Relaxed crystal structures

MgSb3 (Im-3m), relaxed in r2SCAN+rVV10:
{"group": "Im-3m", "cell": {"a": 6.044}, "sites": [["Mg", "2a", 0, 0, 0], ["Sb", "6b", 0, 0.5, 0.5]]}

MgSn4Sb (P6/mmm), relaxed in r2SCAN+rVV10:
{"group": "P6/mmm", "cell": {"a": 5.513, "c": 6.016}, "sites": [["Mg", "1a", 0, 0, 0], ["Sb", "1b", 0, 0, 0.5], ["Sn", "2c", "1/3", "2/3", 0], ["Sn", "2d", "1/3", "2/3", 0.5]]}

MgNb5Sb2 (P-4m2), relaxed in r2SCAN+rVV10:
{"group": "P-4m2", "cell": {"a": 5.241, "c": 5.405}, "sites": [["Mg", "1a", 0, 0, 0], ["Nb", "1d", 0, 0, 0.5], ["Nb", "4k", 0.245, 0.5, 0.2639], ["Sb", "2g", 0, 0.5, 0.7584]]}

Mg2Nb11Sb3 (Pmm2), relaxed in r2SCAN+rVV10:
{"group": "Pmm2", "cell": {"a": 10.464, "b": 5.256, "c": 5.351}, "sites": [["Mg", "1a", 0, 0, 0], ["Mg", "1d", 0.5, 0.5, 0.7589], ["Nb", "1a", 0, 0, 0.4996], ["Nb", "1c", 0.5, 0, 0.001], ["Nb", "1c", 0.5, 0, 0.5093], ["Nb", "2f", 0.1244, 0.5, 0.2585], ["Nb", "2f", 0.3773, 0.5, 0.2611], ["Nb", "4i", 0.2503, 0.245, 0.7456], ["Sb", "1b", 0, 0.5, 0.7513], ["Sb", "2e", 0.2527, 0, 0.2492]]}

MgZr5Sb2 (P-4m2), relaxed in r2SCAN+rVV10:
{"group": "P-4m2", "cell": {"a": 5.558, "c": 5.658}, "sites": [["Mg", "1a", 0, 0, 0], ["Zr", "1d", 0, 0, 0.5], ["Zr", "4k", 0.2516, 0.5, 0.254], ["Sb", "2g", 0, 0.5, 0.735]]}

MgSn3Sb4 (Pm-3m), relaxed in r2SCAN:
{"group": "Pm-3m", "cell": {"a": 6.093}, "sites": [["Mg", "1a", 0, 0, 0], ["Sn", "3c", 0, 0.5, 0.5], ["Sb", "3d", 0.5, 0, 0], ["Sb", "1b", 0.5, 0.5, 0.5]]}

MgSn3Sb3Te (Pm-3m), relaxed in r2SCAN+rVV10:
{"group": "Pm-3m", "cell": {"a": 6.107}, "sites": [["Mg", "1a", 0, 0, 0], ["Sn", "3c", 0, 0.5, 0.5], ["Sb", "3d", 0.5, 0, 0], ["Te", "1b", 0.5, 0.5, 0.5]]}

MgSn2Sb3 (Immm), relaxed in r2SCAN:
{"group": "Immm", "cell": {"a": 4.293, "b": 12.87, "c": 6.077}, "sites": [["Mg", "2a", 0, 0, 0], ["Sn", "4g", 0, 0.3277, 0], ["Sb", "2c", 0.5, 0.5, 0], ["Sb", "4h", 0, 0.3359, 0.5]]}

MgSn2Sb3 (P-3m1), relaxed in r2SCAN:
{"group": "P-3m1", "cell": {"a": 4.265, "c": 10.645}, "sites": [["Mg", "1a", 0, 0, 0], ["Sb", "2d", "1/3", "2/3", 0.1647], ["Sn", "2d", "1/3", "2/3", 0.6733], ["Sb", "1b", 0, 0, 0.5]]}

CaMgSn2Sb4 (R-3m), relaxed in r2SCAN+rVV10:
{"group": "R-3m", "cell": {"a": 4.208, "c": 44.741}, "sites": [["Mg", "3a", 0, 0, 0], ["Ca", "3b", 0, 0, 0.5], ["Sn", "6c", 0, 0, 0.2518], ["Sb", "6c", 0, 0, 0.1198], ["Sb", "6c", 0, 0, 0.3729]]}

MgBiSb2 (R-3m), relaxed in r2SCAN+rVV10:
{"group": "R-3m", "cell": {"a": 4.333, "c": 21.057}, "sites": [["Mg", "3a", 0, 0, 0], ["Bi", "3b", 0, 0, 0.5], ["Sb", "6c", 0, 0, 0.2574]]}

MgBiSb2 (P21/m), relaxed in r2SCAN+rVV10:
{"group": "P2_1/m", "cell": {"a": 8.739, "b": 4.313, "c": 7.393, "beta": 125.79}, "sites": [["Mg", "2e", 0.0351, 0.25, 0.233], ["Bi", "2e", 0.5335, 0.25, 0.2525], ["Sb", "2e", 0.2717, 0.75, 0.2423], ["Sb", "2e", 0.8237, 0.75, 0.2923]]}

MgSn3Sb3As (Pm-3m), relaxed in r2SCAN:
{"group": "Pm-3m", "cell": {"a": 6.001}, "sites": [["Mg", "1a", 0, 0, 0], ["Sn", "3c", 0, 0.5, 0.5], ["Sb", "3d", 0.5, 0, 0], ["As", "1b", 0.5, 0.5, 0.5]]}

MgSn3Sb3As (P4mm), relaxed in r2SCAN:
{"group": "P4mm", "cell": {"a": 5.784, "c": 6.83}, "sites": [["Mg", "1a", 0, 0, 0], ["Sn", "1b", 0.5, 0.5, 0.0721], ["Sn", "2c", 0.5, 0, 0.5374], ["Sb", "1a", 0, 0, 0.4198], ["Sb", "2c", 0.5, 0, 0.9581], ["As", "1b", 0.5, 0.5, 0.467]]}

MgPdPtSb (F-43m), relaxed in r2SCAN+rVV10:
{"group": "F-43m", "cell": {"a": 6.475}, "sites": [["Sb", "4a", 0, 0, 0], ["Mg", "4b", 0.5, 0.5, 0.5], ["Pt", "4c", 0.25, 0.25, 0.25], ["Pd", "4d", 0.75, 0.75, 0.75]]}
